Relaxed structures from a DFT study of Ni at the Σ3 (112)[1-10] symmetric tilt grain boundary in bcc Mo

They can include metastable forms and reference structures, such as a clean host or a free molecule. Learned potentials proposed many of the starting structures, and made any amorphous part.

A periodic cell (119 Mo and 1 Ni atoms), relaxed in r2SCAN with the first 18 atoms held:
120
Lattice="8.9117 0 0 4.4559 8.186 0 0 0 25.8702" pbc="T T T"
Mo 2.228 0.467 0
Mo 6.684 0.467 0
Mo 2.228 3.196 0
Mo 6.684 3.196 0
Mo 6.684 5.924 0
Mo 11.14 5.924 0
Mo 4.456 2.271 1.358
Mo 8.912 2.271 1.358
Mo 4.456 5 1.358
Mo 8.912 5 1.358
Mo 4.456 7.728 1.358
Mo 8.912 7.728 1.358
Mo 4.456 2.271 24.513
Mo 8.912 2.271 24.513
Mo 4.456 5 24.513
Mo 8.912 5 24.513
Mo 4.456 7.728 24.513
Mo 8.912 7.728 24.513
Mo 2.227 1.377 2.616
Mo 6.683 1.377 2.617
Mo 6.683 4.106 2.616
Mo 11.138 4.106 2.617
Mo 6.684 6.834 2.615
Mo 11.138 6.834 2.615
Mo 4.453 0.456 3.904
Mo 8.909 0.456 3.907
Mo 4.454 3.183 3.905
Mo 8.909 3.187 3.904
Mo 4.453 5.914 3.904
Mo 8.909 5.912 3.908
Mo 2.223 2.285 5.189
Mo 6.681 2.285 5.189
Mo 6.679 5.013 5.189
Mo 11.137 5.013 5.188
Mo 6.681 7.741 5.189
Mo 11.135 7.742 5.189
Mo 4.452 1.381 6.482
Mo 8.908 1.385 6.475
Mo 4.452 4.114 6.48
Mo 8.908 4.101 6.494
Mo 4.452 6.837 6.476
Mo 8.909 6.836 6.479
Mo 2.223 0.479 7.773
Mo 6.682 0.48 7.774
Mo 2.22 3.209 7.774
Mo 6.685 3.208 7.775
Mo 6.684 5.937 7.77
Mo 11.133 5.937 7.771
Mo 4.451 2.315 9.039
Mo 4.45 7.752 9.03
Mo 8.907 2.271 9.098
Mo 4.451 5.032 9.058
Mo 8.907 5.046 9.07
Mo 8.907 7.763 9.053
Mo 2.223 1.389 10.342
Mo 6.676 1.389 10.342
Mo 6.678 4.116 10.335
Mo 11.134 4.116 10.336
Mo 6.636 6.865 10.353
Mo 11.175 6.863 10.352
Ni 8.903 0.514 11.51
Mo 4.449 0.485 11.562
Mo 4.448 3.215 11.592
Mo 8.905 3.216 11.597
Mo 4.449 5.966 11.601
Mo 8.904 5.964 11.595
Mo 2.187 2.242 12.897
Mo 6.707 2.24 12.897
Mo 6.676 4.982 12.943
Mo 11.129 4.982 12.944
Mo 6.657 7.695 12.942
Mo 11.149 7.696 12.941
Mo 8.904 0.427 14.177
Mo 4.448 0.428 14.265
Mo 4.448 3.139 14.283
Mo 8.904 3.181 14.295
Mo 4.447 5.877 14.295
Mo 8.904 5.897 14.289
Mo 2.205 1.336 15.532
Mo 6.692 1.335 15.532
Mo 2.221 4.062 15.541
Mo 6.677 4.061 15.541
Mo 6.671 6.803 15.526
Mo 11.139 6.802 15.527
Mo 8.907 2.249 16.804
Mo 4.451 2.254 16.817
Mo 4.451 4.985 16.825
Mo 8.907 4.996 16.828
Mo 4.45 7.712 16.813
Mo 8.906 7.724 16.817
Mo 2.223 0.441 18.099
Mo 6.681 0.441 18.099
Mo 2.222 3.169 18.105
Mo 6.681 3.169 18.105
Mo 6.68 5.898 18.103
Mo 11.135 5.898 18.103
Mo 8.908 1.348 19.392
Mo 4.452 1.351 19.392
Mo 4.452 4.077 19.393
Mo 8.908 4.075 19.391
Mo 4.452 6.811 19.392
Mo 8.908 6.811 19.396
Mo 2.224 2.26 20.686
Mo 6.68 2.26 20.687
Mo 6.68 4.991 20.686
Mo 11.136 4.991 20.687
Mo 6.68 7.717 20.687
Mo 11.136 7.717 20.687
Mo 4.453 0.439 21.97
Mo 8.909 0.441 21.967
Mo 4.453 3.168 21.969
Mo 8.909 3.168 21.968
Mo 4.453 5.896 21.967
Mo 8.909 5.895 21.968
Mo 2.227 1.367 23.255
Mo 6.683 1.367 23.255
Mo 6.683 4.095 23.256
Mo 11.139 4.095 23.257
Mo 6.683 6.824 23.256
Mo 11.139 6.825 23.256

A periodic cell (119 Mo and 1 Ni atoms), relaxed in r2SCAN with the first 18 atoms held:
120
Lattice="8.9117 0 0 4.4559 8.186 0 0 0 25.8702" pbc="T T T"
Mo 2.228 0.467 0
Mo 6.684 0.467 0
Mo 2.228 3.196 0
Mo 6.684 3.196 0
Mo 6.684 5.924 0
Mo 11.14 5.924 0
Mo 4.456 2.271 1.358
Mo 8.912 2.271 1.358
Mo 4.456 5 1.358
Mo 8.912 5 1.358
Mo 4.456 7.728 1.358
Mo 8.912 7.728 1.358
Mo 4.456 2.271 24.513
Mo 8.912 2.271 24.513
Mo 4.456 5 24.513
Mo 8.912 5 24.513
Mo 4.456 7.728 24.513
Mo 8.912 7.728 24.513
Mo 2.227 1.373 2.616
Mo 6.683 1.372 2.615
Mo 6.683 4.101 2.615
Mo 11.139 4.101 2.616
Mo 6.683 6.83 2.616
Mo 11.138 6.83 2.616
Mo 4.454 0.449 3.901
Mo 8.908 0.449 3.901
Mo 4.453 3.178 3.905
Mo 8.91 3.178 3.904
Mo 4.453 5.907 3.904
Mo 8.91 5.907 3.903
Mo 2.223 2.271 5.186
Mo 6.68 2.273 5.187
Mo 6.68 5 5.186
Mo 11.136 5.003 5.188
Mo 6.68 7.731 5.187
Mo 11.136 7.731 5.189
Mo 4.453 1.37 6.48
Mo 8.908 1.37 6.48
Mo 4.452 4.098 6.477
Mo 8.908 4.099 6.476
Mo 4.454 6.826 6.477
Mo 8.907 6.825 6.478
Mo 2.225 0.458 7.76
Mo 6.681 0.461 7.769
Mo 2.224 3.192 7.774
Mo 6.68 3.19 7.773
Mo 6.68 5.919 7.771
Mo 11.136 5.918 7.783
Mo 4.448 2.285 9.05
Mo 8.911 2.285 9.049
Mo 4.447 5.014 9.054
Mo 8.91 5.014 9.054
Mo 4.454 7.749 9.053
Mo 8.903 7.75 9.053
Mo 2.22 1.371 10.345
Mo 6.677 1.369 10.341
Mo 6.678 4.088 10.328
Mo 6.677 6.818 10.338
Mo 2.222 4.074 10.352
Mo 11.133 6.832 10.352
Mo 4.42 0.485 11.607
Mo 8.932 0.486 11.605
Mo 4.425 3.193 11.604
Mo 8.926 3.194 11.606
Mo 4.445 5.918 11.578
Mo 8.908 5.918 11.577
Ni 2.221 2.157 12.941
Mo 6.674 2.257 12.939
Mo 11.13 4.947 12.937
Mo 6.674 4.982 12.938
Mo 6.673 7.649 12.939
Mo 11.131 7.726 12.938
Mo 4.419 0.471 14.266
Mo 8.931 0.47 14.268
Mo 4.426 3.178 14.268
Mo 8.925 3.177 14.266
Mo 4.443 5.904 14.293
Mo 8.907 5.904 14.292
Mo 2.22 1.359 15.532
Mo 6.676 1.359 15.533
Mo 2.22 4.062 15.518
Mo 6.677 4.079 15.546
Mo 6.676 6.807 15.536
Mo 11.132 6.823 15.52
Mo 4.447 2.275 16.823
Mo 8.909 2.275 16.823
Mo 4.446 5.004 16.818
Mo 8.911 5.004 16.818
Mo 4.454 7.738 16.82
Mo 8.903 7.739 16.82
Mo 2.224 0.449 18.112
Mo 6.679 0.451 18.104
Mo 2.223 3.183 18.098
Mo 6.679 3.182 18.1
Mo 6.679 5.91 18.102
Mo 11.135 5.908 18.088
Mo 4.453 1.364 19.392
Mo 8.908 1.364 19.392
Mo 4.451 4.092 19.395
Mo 8.908 4.092 19.395
Mo 4.454 6.819 19.394
Mo 8.906 6.818 19.393
Mo 2.224 2.267 20.686
Mo 6.68 2.269 20.686
Mo 6.68 4.997 20.686
Mo 11.136 4.999 20.685
Mo 6.681 7.727 20.685
Mo 11.136 7.728 20.683
Mo 4.454 0.445 21.97
Mo 8.908 0.445 21.97
Mo 4.453 3.175 21.967
Mo 8.909 3.175 21.967
Mo 4.453 5.904 21.967
Mo 8.909 5.904 21.968
Mo 2.227 1.371 23.255
Mo 6.683 1.37 23.256
Mo 6.683 4.099 23.256
Mo 11.139 4.099 23.256
Mo 6.683 6.828 23.255
Mo 11.138 6.827 23.255

A periodic cell (119 Mo and 1 Ni atoms), relaxed in r2SCAN with the first 18 atoms held:
120
Lattice="8.9117 0 0 4.4559 8.186 0 0 0 25.8702" pbc="T T T"
Mo 2.228 0.467 0
Mo 6.684 0.467 0
Mo 2.228 3.196 0
Mo 6.684 3.196 0
Mo 6.684 5.924 0
Mo 11.14 5.924 0
Mo 4.456 2.271 1.358
Mo 8.912 2.271 1.358
Mo 4.456 5 1.358
Mo 8.912 5 1.358
Mo 4.456 7.728 1.358
Mo 8.912 7.728 1.358
Mo 4.456 2.271 24.513
Mo 8.912 2.271 24.513
Mo 4.456 5 24.513
Mo 8.912 5 24.513
Mo 4.456 7.728 24.513
Mo 8.912 7.728 24.513
Mo 2.227 1.373 2.617
Mo 6.683 1.374 2.616
Mo 6.683 4.102 2.616
Mo 11.139 4.103 2.617
Mo 6.683 6.831 2.617
Mo 11.139 6.83 2.62
Mo 4.454 0.451 3.905
Mo 8.909 0.452 3.905
Mo 4.453 3.181 3.902
Mo 8.911 3.181 3.903
Mo 4.455 5.909 3.902
Mo 8.909 5.909 3.902
Mo 2.224 2.274 5.183
Mo 6.68 2.274 5.187
Mo 6.68 5.005 5.187
Mo 11.136 4.996 5.198
Mo 6.681 7.73 5.181
Mo 11.136 7.731 5.184
Mo 4.452 1.37 6.476
Mo 8.909 1.37 6.476
Mo 4.448 4.1 6.476
Mo 8.912 4.1 6.476
Mo 4.452 6.827 6.475
Mo 8.909 6.827 6.475
Mo 2.223 0.46 7.754
Mo 6.68 0.461 7.764
Mo 2.225 3.165 7.801
Mo 6.68 3.198 7.758
Mo 6.68 5.92 7.77
Mo 11.136 5.941 7.779
Mo 4.465 2.289 9.036
Mo 8.893 2.289 9.035
Mo 4.447 5.017 9.042
Mo 8.911 5.017 9.042
Mo 4.49 7.772 9.066
Mo 8.867 7.773 9.065
Ni 2.221 1.412 10.294
Mo 6.677 1.353 10.324
Mo 6.677 4.075 10.33
Mo 11.132 4.098 10.318
Mo 6.677 6.813 10.328
Mo 11.133 6.833 10.335
Mo 8.943 3.149 11.544
Mo 4.408 3.151 11.543
Mo 4.434 0.452 11.586
Mo 8.916 0.452 11.585
Mo 4.448 5.915 11.574
Mo 8.903 5.916 11.573
Mo 2.219 2.264 12.925
Mo 6.674 2.251 12.918
Mo 6.673 4.968 12.919
Mo 11.129 4.994 12.925
Mo 6.673 7.723 12.905
Mo 11.13 7.705 12.941
Mo 4.451 0.448 14.279
Mo 8.899 0.45 14.278
Mo 4.44 3.178 14.269
Mo 8.91 3.179 14.269
Mo 4.448 5.906 14.286
Mo 8.9 5.906 14.286
Mo 2.22 1.349 15.525
Mo 6.676 1.356 15.532
Mo 2.221 4.081 15.539
Mo 6.676 4.075 15.535
Mo 6.676 6.811 15.535
Mo 11.133 6.809 15.543
Mo 4.449 2.276 16.82
Mo 8.907 2.277 16.82
Mo 4.452 5.005 16.82
Mo 8.904 5.004 16.82
Mo 4.451 7.735 16.823
Mo 8.905 7.736 16.823
Mo 2.223 0.454 18.103
Mo 6.679 0.454 18.104
Mo 2.223 3.181 18.1
Mo 6.679 3.182 18.104
Mo 6.679 5.91 18.103
Mo 11.135 5.91 18.107
Mo 4.451 1.361 19.396
Mo 8.908 1.362 19.396
Mo 4.452 4.089 19.396
Mo 8.907 4.09 19.396
Mo 4.452 6.818 19.395
Mo 8.907 6.818 19.395
Mo 2.224 2.269 20.688
Mo 6.68 2.269 20.688
Mo 6.68 4.998 20.688
Mo 11.136 4.997 20.687
Mo 6.68 7.726 20.688
Mo 11.136 7.727 20.689
Mo 4.453 0.445 21.969
Mo 8.91 0.445 21.969
Mo 4.453 3.174 21.969
Mo 8.909 3.174 21.969
Mo 4.453 5.903 21.969
Mo 8.909 5.903 21.97
Mo 2.227 1.37 23.256
Mo 6.683 1.369 23.257
Mo 6.683 4.098 23.256
Mo 11.139 4.099 23.257
Mo 6.683 6.827 23.257
Mo 11.139 6.827 23.257

A slab (119 Mo and 1 Ni atoms), relaxed in r2SCAN with the first 18 atoms held:
120
Lattice="8.9117 0 0 4.4559 8.186 0 0 0 37.14" pbc="T T F"
Mo 4.454 2.361 16.59
Mo 8.91 2.361 16.59
Mo 4.454 5.09 16.59
Mo 8.91 5.09 16.59
Mo 4.454 7.818 16.59
Mo 8.91 7.818 16.59
Mo 2.226 0.507 17.919
Mo 6.682 0.507 17.919
Mo 2.226 3.236 17.919
Mo 6.682 3.236 17.919
Mo 6.682 5.965 17.919
Mo 11.138 5.965 17.919
Mo 4.454 2.205 19.281
Mo 8.91 2.205 19.281
Mo 4.454 4.934 19.281
Mo 8.91 4.934 19.281
Mo 4.454 7.663 19.281
Mo 8.91 7.663 19.281
Mo 4.452 0.496 6.504
Mo 4.449 3.216 6.519
Mo 8.909 3.204 6.522
Mo 4.453 5.911 6.512
Mo 8.907 5.993 6.536
Ni 8.904 0.467 6.738
Mo 2.252 1.434 7.57
Mo 6.651 1.436 7.57
Mo 6.702 4.142 7.583
Mo 11.114 4.144 7.583
Mo 6.635 6.895 7.592
Mo 11.18 6.894 7.593
Mo 4.453 2.393 8.887
Mo 8.91 2.367 8.86
Mo 4.454 5.109 8.866
Mo 8.909 5.14 8.867
Mo 8.909 7.854 8.874
Mo 4.453 7.818 8.961
Mo 2.219 0.548 10.148
Mo 6.689 0.549 10.147
Mo 2.218 3.276 10.152
Mo 6.69 3.276 10.152
Mo 6.692 5.997 10.164
Mo 11.128 5.997 10.164
Mo 4.454 1.446 11.481
Mo 8.91 1.458 11.497
Mo 4.454 4.177 11.482
Mo 8.91 4.168 11.476
Mo 4.454 6.902 11.484
Mo 8.91 6.908 11.484
Mo 2.223 2.341 12.752
Mo 6.683 2.342 12.752
Mo 6.68 5.073 12.75
Mo 11.141 5.073 12.751
Mo 6.682 7.799 12.752
Mo 11.137 7.799 12.751
Mo 4.454 0.537 14.035
Mo 8.909 0.532 14.033
Mo 4.454 3.264 14.035
Mo 8.91 3.268 14.037
Mo 4.454 5.994 14.038
Mo 8.91 5.995 14.03
Mo 2.227 1.452 15.311
Mo 6.682 1.452 15.311
Mo 6.682 4.18 15.311
Mo 11.137 4.179 15.31
Mo 6.683 6.908 15.315
Mo 11.137 6.907 15.315
Mo 2.227 1.327 20.534
Mo 6.683 1.326 20.534
Mo 2.227 4.055 20.534
Mo 6.683 4.055 20.533
Mo 6.683 6.784 20.534
Mo 11.138 6.784 20.534
Mo 4.455 0.4 21.832
Mo 8.911 0.399 21.832
Mo 4.456 3.128 21.832
Mo 8.911 3.128 21.832
Mo 4.456 5.856 21.832
Mo 8.911 5.857 21.832
Mo 2.228 2.229 23.103
Mo 6.684 2.229 23.103
Mo 6.684 4.958 23.103
Mo 11.14 4.958 23.103
Mo 6.684 7.686 23.104
Mo 11.14 7.686 23.103
Mo 4.457 1.306 24.397
Mo 8.913 1.306 24.397
Mo 4.457 4.035 24.397
Mo 8.912 4.035 24.398
Mo 4.457 6.763 24.398
Mo 8.913 6.763 24.397
Mo 2.229 0.411 25.661
Mo 6.685 0.411 25.661
Mo 2.229 3.14 25.661
Mo 6.685 3.14 25.661
Mo 6.685 5.869 25.661
Mo 11.141 5.869 25.661
Mo 4.457 2.239 26.988
Mo 8.912 2.239 26.988
Mo 4.457 4.967 26.988
Mo 8.912 4.967 26.988
Mo 4.457 7.696 26.988
Mo 8.912 7.696 26.988
Mo 2.229 1.356 28.266
Mo 6.685 1.356 28.266
Mo 2.229 4.085 28.266
Mo 6.685 4.085 28.266
Mo 6.685 6.813 28.266
Mo 11.141 6.813 28.266
Mo 4.457 0.372 29.558
Mo 8.912 0.372 29.558
Mo 4.457 3.101 29.558
Mo 8.912 3.101 29.558
Mo 4.456 5.829 29.558
Mo 8.912 5.829 29.558
Mo 2.229 2.177 30.636
Mo 6.685 2.177 30.636
Mo 6.685 4.906 30.635
Mo 11.141 4.906 30.635
Mo 6.685 7.635 30.636
Mo 11.141 7.635 30.635

A slab (120 Mo and 1 Ni atoms), relaxed in r2SCAN with the first 18 atoms held:
121
Lattice="8.9117 0 0 4.4559 8.186 0 0 0 37.14" pbc="T T F"
Mo 4.454 2.361 16.59
Mo 8.91 2.361 16.59
Mo 4.454 5.09 16.59
Mo 8.91 5.09 16.59
Mo 4.454 7.818 16.59
Mo 8.91 7.818 16.59
Mo 2.226 0.507 17.919
Mo 6.682 0.507 17.919
Mo 2.226 3.236 17.919
Mo 6.682 3.236 17.919
Mo 6.682 5.965 17.919
Mo 11.138 5.965 17.919
Mo 4.454 2.205 19.281
Mo 8.91 2.205 19.281
Mo 4.454 4.934 19.281
Mo 8.91 4.934 19.281
Mo 4.454 7.663 19.281
Mo 8.91 7.663 19.281
Mo 4.452 0.481 6.511
Mo 8.908 0.481 6.511
Mo 4.452 3.21 6.511
Mo 8.908 3.21 6.511
Mo 4.452 5.938 6.511
Mo 8.908 5.938 6.511
Mo 2.224 1.406 7.586
Mo 6.68 1.406 7.586
Mo 6.68 4.134 7.586
Mo 11.136 4.135 7.586
Mo 6.68 6.863 7.586
Mo 11.136 6.863 7.586
Mo 4.454 2.391 8.879
Mo 8.91 2.391 8.879
Mo 4.454 5.12 8.879
Mo 8.91 5.12 8.879
Mo 4.454 7.848 8.879
Mo 8.91 7.848 8.879
Mo 2.226 0.546 10.158
Mo 6.682 0.546 10.158
Mo 2.226 3.274 10.158
Mo 6.682 3.274 10.158
Mo 6.682 6.003 10.158
Mo 11.138 6.003 10.158
Mo 4.454 1.45 11.486
Mo 8.91 1.45 11.486
Mo 4.454 4.178 11.486
Mo 8.91 4.178 11.486
Mo 4.454 6.907 11.486
Mo 8.91 6.907 11.486
Mo 2.226 2.341 12.752
Mo 6.682 2.341 12.752
Mo 6.682 5.069 12.752
Mo 11.138 5.069 12.752
Mo 6.682 7.798 12.752
Mo 11.138 7.798 12.752
Mo 4.454 0.535 14.034
Mo 8.91 0.535 14.034
Mo 4.454 3.264 14.034
Mo 8.91 3.264 14.034
Mo 4.454 5.993 14.034
Mo 8.91 5.993 14.034
Mo 2.226 1.451 15.311
Mo 6.682 1.451 15.311
Mo 6.682 4.179 15.311
Mo 11.138 4.18 15.311
Mo 6.682 6.908 15.311
Mo 11.138 6.908 15.311
Mo 2.227 1.326 20.533
Mo 6.682 1.326 20.533
Mo 2.226 4.054 20.533
Mo 6.682 4.055 20.533
Mo 6.682 6.784 20.533
Mo 11.138 6.784 20.533
Mo 4.454 0.399 21.831
Mo 8.911 0.398 21.832
Mo 4.455 3.127 21.832
Mo 8.911 3.128 21.83
Mo 4.455 5.855 21.828
Mo 8.911 5.856 21.831
Mo 2.227 2.228 23.103
Mo 6.683 2.228 23.103
Mo 6.683 4.957 23.102
Mo 11.139 4.958 23.102
Mo 6.683 7.685 23.104
Mo 11.139 7.685 23.104
Mo 4.455 1.304 24.398
Mo 8.912 1.31 24.394
Mo 4.456 4.032 24.397
Mo 8.911 4.034 24.396
Mo 4.455 6.766 24.399
Mo 8.912 6.766 24.4
Mo 2.229 0.412 25.66
Mo 6.682 0.412 25.66
Mo 2.228 3.14 25.662
Mo 6.683 3.139 25.662
Mo 6.69 5.865 25.663
Mo 11.133 5.864 25.663
Mo 4.456 2.233 26.988
Mo 8.911 2.241 26.987
Mo 4.455 4.966 26.977
Mo 8.911 4.959 26.991
Mo 4.455 7.677 26.956
Mo 8.911 7.694 26.996
Mo 2.221 1.355 28.268
Mo 6.69 1.355 28.268
Mo 2.231 4.082 28.27
Mo 6.681 4.082 28.269
Mo 6.694 6.809 28.261
Mo 11.13 6.809 28.261
Mo 8.911 0.33 29.517
Mo 4.455 5.828 29.54
Mo 4.455 0.371 29.575
Mo 4.456 3.104 29.56
Mo 8.911 3.118 29.594
Mo 8.911 5.837 29.561
Mo 6.668 4.911 30.64
Mo 11.156 4.909 30.641
Mo 2.237 2.2 30.664
Mo 6.675 2.199 30.664
Mo 6.648 7.659 30.653
Mo 11.175 7.656 30.651
Ni 8.913 1.394 31.623
